Relaxed surfaces of NaTiPdAgBi2 (I212121)

Miller indices refer to the conventional cell with roughly a = 6.5 Å, b = 6.6 Å, c = 13.1 Å. A slab's termination, or an adsorbate's site, needn't be the most stable one. Unless it was free, the lattice is the bulk crystal's, which may come from another functional.

A (100) slab (8 Ag, 16 Bi, 8 Na, 8 Pd and 8 Ti atoms), relaxed in r2SCAN with the first 20 atoms held:
48
Lattice="6.5323 0 0 0 13.3051 0 0 0 27.3336" pbc="T T F"
Na 4.899 1.689 12.196
Bi 1.633 1.807 12.196
Bi 4.899 4.845 12.196
Na 1.633 4.964 12.196
Bi 1.633 8.237 12.196
Ti 4.899 8.479 12.196
Ti 1.633 11.479 12.196
Bi 4.899 11.721 12.196
Pd 0 9.979 13.542
Ag 3.085 0 13.792
Ag 3.447 6.653 13.792
Pd 0 3.326 14.042
Bi 4.899 1.584 15.387
Ti 1.633 1.826 15.387
Ti 4.899 4.826 15.387
Bi 1.633 5.068 15.387
Na 1.633 8.341 15.387
Bi 4.899 8.46 15.387
Bi 1.633 11.498 15.387
Na 4.899 11.616 15.387
Pd 0 3.326 7.372
Ag 2.267 0.289 8.348
Ag 4.266 6.364 8.348
Na 1.874 8.21 8.564
Na 4.658 11.747 8.564
Bi 4.774 1.576 8.689
Bi 1.758 5.076 8.689
Bi 5.17 8.825 9.207
Bi 1.362 11.132 9.207
Ti 0.989 2.41 9.468
Ti 5.544 4.243 9.468
Pd 3.266 3.326 10.382
Ag 6.444 6.664 10.476
Ag 0.089 13.294 10.476
Pd 3.266 9.979 10.898
Pd 3.266 3.326 16.728
Ag 0.047 6.683 17.031
Ag 6.485 13.275 17.031
Pd 3.266 9.979 17.101
Ti 4.822 8.427 18.314
Ti 1.71 11.531 18.314
Bi 1.94 1.339 18.415
Bi 4.592 5.314 18.415
Na 5.16 2.04 18.826
Na 1.372 4.612 18.826
Bi 1.873 8.205 18.784
Bi 4.66 11.752 18.784
Pd 0 9.979 19.539

A (001) slab (8 Ag, 16 Bi, 8 Na, 8 Pd and 8 Ti atoms), relaxed in r2SCAN with the first 24 atoms held:
48
Lattice="9.1323 0 0 0.2126 9.1299 0 0 0 26.541" pbc="T T F"
Ti 1.168 1.141 10.652
Bi 8.071 3.424 10.671
Ti 5.841 5.706 10.652
Bi 3.611 7.989 10.671
Na 5.734 1.141 10.79
Na 1.274 5.706 10.79
Bi 3.504 3.424 10.894
Bi 8.177 7.989 10.894
Ag 3.322 1.015 12.478
Ag 8.147 1.268 12.478
Ag 7.994 5.58 12.478
Ag 3.687 5.833 12.478
Bi 5.734 1.141 14.063
Bi 1.274 5.706 14.063
Na 3.504 3.424 14.167
Na 8.177 7.989 14.167
Bi 1.168 1.141 14.286
Ti 8.071 3.424 14.305
Bi 5.841 5.706 14.286
Ti 3.611 7.989 14.305
Pd 5.962 3.245 15.805
Pd 1.046 3.603 15.805
Pd 1.502 7.81 15.805
Pd 5.719 8.168 15.805
Na 3.593 7.607 7.092
Na 8.043 2.918 7.179
Bi 5.875 5.556 7.282
Bi 4.981 1.269 7.528
Bi 1.264 5.611 7.47
Bi 1.805 1.148 7.614
Ti 3.509 3.671 7.872
Ti 8.086 5.785 8.948
Pd 1.242 3.335 9.19
Pd 5.694 3.624 9.216
Pd 5.955 7.693 9.151
Pd 1.199 8.107 9.19
Ti 5.304 1.147 17.161
Ti 1.705 5.702 17.163
Bi 3.505 3.423 17.339
Bi 8.177 7.984 17.384
Bi 8.07 3.422 17.582
Bi 3.612 7.989 17.598
Na 1.218 1.141 17.798
Na 5.789 5.705 17.794
Ag 7.203 1.01 19.078
Ag 8.937 5.832 19.08
Ag 4.759 2.035 19.659
Ag 2.243 4.799 19.659

A (001) slab (16 Ag, 32 Bi, 16 Na, 16 Pd and 16 Ti atoms), relaxed in r2SCAN with the first 40 atoms held:
96
Lattice="13.0645 0 0 -6.5323 12.7639 0 0 0 28.1251" pbc="T T F"
Ti -1.633 3.191 12.236
Ti 4.899 3.191 12.236
Ti -1.633 9.573 12.236
Ti 4.899 9.573 12.236
Bi 4.899 0 12.255
Bi 11.431 0 12.255
Bi -1.633 6.382 12.255
Bi 4.899 6.382 12.255
Na 1.633 0 12.374
Na 8.165 0 12.374
Na 1.633 6.382 12.374
Na 8.165 6.382 12.374
Bi 1.633 3.191 12.478
Bi 8.165 3.191 12.478
Bi -4.899 9.573 12.478
Bi 1.633 9.573 12.478
Ag -0.181 1.595 14.063
Ag 6.351 1.595 14.063
Ag 3.447 4.786 14.063
Ag 9.979 4.786 14.063
Ag -0.181 7.977 14.063
Ag 6.351 7.977 14.063
Ag -3.085 11.168 14.063
Ag 3.447 11.168 14.063
Bi 1.633 0 15.647
Bi 8.165 0 15.647
Bi 1.633 6.382 15.647
Bi 8.165 6.382 15.647
Na 1.633 3.191 15.751
Na 8.165 3.191 15.751
Na -4.899 9.573 15.751
Na 1.633 9.573 15.751
Ti 4.899 0 15.889
Ti 11.431 0 15.889
Bi -1.633 3.191 15.87
Bi 4.899 3.191 15.87
Ti -1.633 6.382 15.889
Ti 4.899 6.382 15.889
Bi -1.633 9.573 15.87
Bi 4.899 9.573 15.87
Ag 7.061 2.147 7.869
Ag -3.794 10.613 7.881
Na 4.897 0.002 8.189
Na 4.892 12.761 8.607
Na -1.701 6.207 8.763
Na 4.968 6.555 8.757
Bi 4.654 3.359 8.945
Bi -1.378 9.409 8.947
Bi 8.166 6.381 9.012
Bi 1.525 0.122 9.116
Bi -1.311 3.026 9.077
Bi 4.582 9.732 9.079
Bi 1.733 12.638 9.109
Bi 1.632 6.385 9.152
Ag 8.923 3.757 9.345
Ag 7.409 9.003 9.353
Ti 1.647 3.422 9.459
Ti 1.625 9.349 9.457
Ti 6.527 1.816 10.542
Ti -3.253 10.957 10.553
Pd 3.325 1.718 10.712
Pd 6.506 4.565 10.671
Pd -3.236 8.202 10.668
Pd -0.061 11.051 10.724
Pd 9.873 1.723 10.801
Pd 6.453 11.041 10.798
Pd -0.035 4.653 10.853
Pd 3.302 8.107 10.85
Pd 9.89 1.34 17.344
Pd 6.504 11.29 17.346
Pd -0.1 11.432 17.348
Pd 3.306 1.466 17.354
Pd 0.029 4.922 17.361
Pd 6.326 4.964 17.436
Pd -3.285 7.835 17.355
Pd 3.478 7.803 17.448
Ti 3.2 4.904 17.593
Ti 6.6 7.866 17.597
Ag 8.749 5.58 18.606
Ag 1.048 7.192 18.594
Ti 8.151 0.015 18.664
Ti -4.892 12.755 18.656
Bi 8.002 2.889 18.994
Bi 1.59 3.085 19.024
Bi -1.629 6.381 19.024
Bi -4.858 9.672 19.032
Bi 1.799 9.882 18.985
Bi 11.665 0.142 19.131
Bi -1.857 12.623 19.15
Na 11.297 3.264 19.398
Bi 4.91 6.383 19.366
Na -1.503 9.5 19.399
Na 4.882 3.03 19.687
Na 4.922 9.737 19.694
Ag 6.97 0.72 20.909
Ag 2.843 12.044 20.881
